Relaxed surfaces of N19Ti16 (Fmmm)

Miller indices refer to the conventional cell with roughly a = 4.2 Å, b = 12.6 Å, c = 57.1 Å. A slab's termination, or an adsorbate's site, needn't be the most stable one. Unless it was free, the lattice is the bulk crystal's, which may come from another functional.

A (021) slab (152 N and 128 Ti atoms), relaxed in r2SCAN with the first 172 atoms held:
280
Lattice="4.1603 0 0 2.0802 57.9818 0 0 0 30.7609" pbc="T T F"
N 4.16 15.152 11.623
Ti 4.16 52.627 11.617
Ti 2.08 15.234 11.679
N 2.08 33.498 11.733
N 2.08 52.67 11.799
N 2.08 13.046 11.853
Ti 4.16 12.978 11.924
Ti 2.08 31.518 11.948
Ti 2.08 50.614 11.906
N 4.16 10.939 12.022
N 4.16 31.266 11.976
N 4.16 50.55 11.984
Ti 2.08 10.962 12.205
N 2.08 29.2 12.201
Ti 4.16 48.372 12.154
N 2.08 48.454 12.211
N 2.08 8.849 12.31
N 2.08 28.103 12.32
Ti 2.08 46.34 12.316
Ti 4.16 8.93 12.367
N 4.16 6.752 12.537
N 4.16 26.037 12.545
N 4.16 46.363 12.499
Ti 2.08 6.688 12.615
Ti 2.08 25.784 12.573
Ti 4.16 44.325 12.597
N 2.08 4.633 12.722
N 2.08 44.256 12.668
N 2.08 23.804 12.788
Ti 2.08 42.069 12.842
Ti 4.16 4.675 12.904
N 4.16 42.151 12.897
N 4.16 2.556 12.984
Ti 2.08 2.725 13.027
N 4.16 21.604 13.028
Ti 2.08 21.806 13.006
Ti 4.16 40.04 13.002
N 2.08 19.658 13.24
N 2.08 40.057 13.185
Ti 4.16 19.448 13.263
Ti 2.08 38.021 13.282
N 4.16 37.953 13.354
N 4.16 17.476 13.477
Ti 4.16 35.778 13.522
N 2.08 35.857 13.584
N 2.08 54.97 13.59
N 2.08 15.301 13.714
Ti 4.16 15.503 13.692
Ti 2.08 33.75 13.672
Ti 4.16 54.814 13.669
N 4.16 52.885 13.781
Ti 2.08 13.148 13.949
N 4.16 13.351 13.927
N 4.16 33.748 13.86
Ti 4.16 31.818 13.972
Ti 2.08 52.883 13.969
N 2.08 31.663 14.051
N 2.08 50.776 14.057
Ti 4.16 50.855 14.119
N 2.08 11.175 14.164
N 4.16 48.68 14.287
N 4.16 8.993 14.401
Ti 2.08 9.203 14.378
Ti 2.08 48.612 14.359
N 2.08 46.576 14.456
Ti 4.16 6.845 14.635
N 2.08 7.047 14.613
Ti 4.16 25.927 14.614
Ti 4.16 46.593 14.639
Ti 2.08 23.976 14.737
N 2.08 26.095 14.657
N 4.16 44.482 14.743
Ti 2.08 44.564 14.799
N 4.16 4.847 14.853
N 4.16 24.018 14.919
Ti 4.16 21.963 15.026
Ti 4.16 42.308 15.044
N 2.08 42.376 14.973
N 2.08 2.614 15.096
Ti 4.16 2.867 15.068
N 2.08 21.899 15.104
N 4.16 40.27 15.142
N 4.16 0.548 15.321
Ti 2.08 19.721 15.274
N 4.16 19.802 15.331
Ti 2.08 40.293 15.325
Ti 4.16 17.689 15.436
N 2.08 38.179 15.43
N 2.08 57.433 15.44
Ti 4.16 38.261 15.487
N 2.08 17.712 15.619
Ti 2.08 15.673 15.717
Ti 2.08 36.019 15.735
N 4.16 36.082 15.657
Ti 2.08 55.115 15.693
N 4.16 55.367 15.665
N 4.16 15.605 15.788
N 2.08 33.963 15.842
N 2.08 53.135 15.908
Ti 4.16 13.417 15.962
N 2.08 13.499 16.017
Ti 4.16 34.006 16.024
Ti 2.08 11.389 16.122
N 4.16 31.886 16.104
Ti 2.08 32.055 16.147
N 4.16 50.935 16.148
Ti 2.08 51.137 16.126
N 4.16 11.406 16.305
Ti 4.16 9.37 16.402
Ti 4.16 48.779 16.383
N 2.08 48.989 16.36
N 2.08 9.302 16.474
Ti 2.08 7.126 16.642
N 4.16 46.807 16.597
N 4.16 7.206 16.704
N 4.16 26.319 16.71
Ti 4.16 5.099 16.792
Ti 2.08 26.163 16.789
N 2.08 44.631 16.834
Ti 4.16 44.833 16.812
N 2.08 24.234 16.901
N 2.08 5.096 16.98
N 4.16 42.681 17.047
Ti 2.08 3.167 17.092
Ti 4.16 24.232 17.089
Ti 2.08 42.479 17.069
N 4.16 3.012 17.171
N 4.16 22.125 17.177
Ti 2.08 22.204 17.239
N 2.08 40.505 17.284
N 2.08 20.029 17.407
Ti 4.16 19.961 17.479
N 4.16 38.324 17.521
Ti 2.08 38.534 17.498
N 4.16 17.925 17.576
N 2.08 36.378 17.733
Ti 4.16 55.257 17.734
Ti 2.08 17.942 17.759
Ti 4.16 36.176 17.755
N 2.08 55.426 17.777
N 2.08 15.831 17.863
Ti 4.16 15.913 17.919
Ti 2.08 53.306 17.857
N 4.16 34.178 17.973
N 4.16 53.349 18.039
N 4.16 13.725 18.093
Ti 4.16 51.294 18.146
Ti 2.08 13.657 18.164
N 2.08 31.945 18.216
Ti 4.16 32.198 18.188
N 2.08 51.23 18.224
N 2.08 11.619 18.262
Ti 4.16 11.642 18.445
N 4.16 29.879 18.441
Ti 2.08 49.051 18.394
N 4.16 49.133 18.451
N 4.16 9.528 18.55
Ti 2.08 9.61 18.607
N 4.16 28.782 18.56
Ti 4.16 47.019 18.556
N 2.08 47.042 18.739
N 2.08 7.431 18.777
Ti 4.16 26.464 18.813
N 2.08 26.716 18.785
Ti 2.08 45.004 18.837
Ti 4.16 7.367 18.855
N 4.16 44.936 18.908
N 4.16 5.312 18.962
N 4.16 24.484 19.028
Ti 2.08 5.355 19.144
Ti 4.16 42.748 19.082
N 2.08 42.83 19.137
N 4.16 54.129 7.402
N 2.08 52.076 7.452
Ti 2.08 53.991 7.584
N 4.16 50.003 7.795
Ti 4.16 52.106 7.761
N 2.08 47.943 8.034
Ti 2.08 50.07 7.965
N 4.16 45.841 8.053
Ti 4.16 47.927 8.191
Ti 2.08 45.878 8.397
N 2.08 43.779 8.478
Ti 4.16 43.843 8.627
N 2.08 39.585 8.736
N 4.16 41.693 8.706
Ti 2.08 41.663 8.865
Ti 4.16 39.625 9.079
N 4.149 57.809 9.053
N 4.16 37.525 9.171
N 4.155 56.717 9.173
Ti 2.08 37.573 9.318
N 2.08 35.451 9.385
N 2.08 54.58 9.424
N 4.16 33.348 9.518
Ti 4.16 54.362 9.469
Ti 4.16 35.425 9.566
N 4.16 52.391 9.65
Ti 2.08 33.386 9.822
N 2.08 31.332 9.886
N 2.08 50.225 9.886
Ti 4.16 50.409 9.915
Ti 4.16 31.5 10.041
N 4.16 48.248 10.101
Ti 2.08 48.066 10.154
N 2.08 46.1 10.314
N 2.08 25.53 10.516
N 4.16 23.485 10.59
N 4.16 43.958 10.562
Ti 2.08 44.142 10.58
Ti 4.16 25.4 10.704
Ti 4.16 41.8 10.835
N 2.08 41.976 10.778
N 2.08 21.399 10.91
Ti 2.08 23.51 10.891
N 4.16 39.828 10.998
Ti 4.16 21.46 11.091
N 2.08 17.209 11.178
N 4.16 19.329 11.156
Ti 2.08 19.329 11.318
N 2.08 37.678 11.252
Ti 4.16 37.872 11.264
Ti 4.16 17.265 11.545
Ti 2.08 35.522 11.535
N 4.16 35.701 11.473
Ti 2.08 54.569 11.517
N 4.16 54.753 11.54
N 2.08 3.225 19.231
Ti 4.16 3.408 19.246
Ti 4.16 22.46 19.226
Ti 2.08 40.717 19.216
N 2.08 22.281 19.288
Ti 4.16 38.653 19.443
Ti 2.08 20.11 19.497
N 4.16 20.304 19.509
N 2.08 38.653 19.605
N 4.16 40.773 19.583
Ti 2.08 36.522 19.67
N 2.08 18.154 19.763
Ti 2.08 16.182 19.927
Ti 4.16 34.472 19.87
N 4.16 36.582 19.851
N 4.16 16.006 19.983
Ti 2.08 32.582 20.057
Ti 4.16 13.84 20.181
N 2.08 14.024 20.199
N 4.16 32.452 20.245
N 2.08 34.497 20.171
N 4.16 11.881 20.447
Ti 4.16 9.915 20.607
N 2.08 9.734 20.66
Ti 2.08 26.482 20.72
Ti 2.08 7.577 20.849
N 4.16 7.754 20.876
Ti 4.16 24.595 20.939
N 4.16 26.649 20.875
N 2.08 5.59 21.117
Ti 2.08 22.557 21.195
N 2.08 24.634 21.243
N 4.16 3.373 21.337
Ti 2.08 3.668 21.29
Ti 4.16 20.408 21.443
N 4.16 22.531 21.376
N 2.08 20.457 21.59
Ti 2.08 18.356 21.682
Ti 4.16 16.318 21.896
N 4.16 18.397 22.025
Ti 2.08 14.139 22.134
N 2.08 16.288 22.055
N 4.16 14.202 22.283
Ti 4.16 12.103 22.365
Ti 2.08 10.054 22.572
N 4.16 10.039 22.727
N 2.08 12.14 22.709
Ti 4.16 7.911 22.798
Ti 2.08 5.882 23.019
N 2.08 7.978 22.972
Ti 4.16 3.977 23.171
N 2.08 3.842 23.341
N 4.16 5.899 23.316
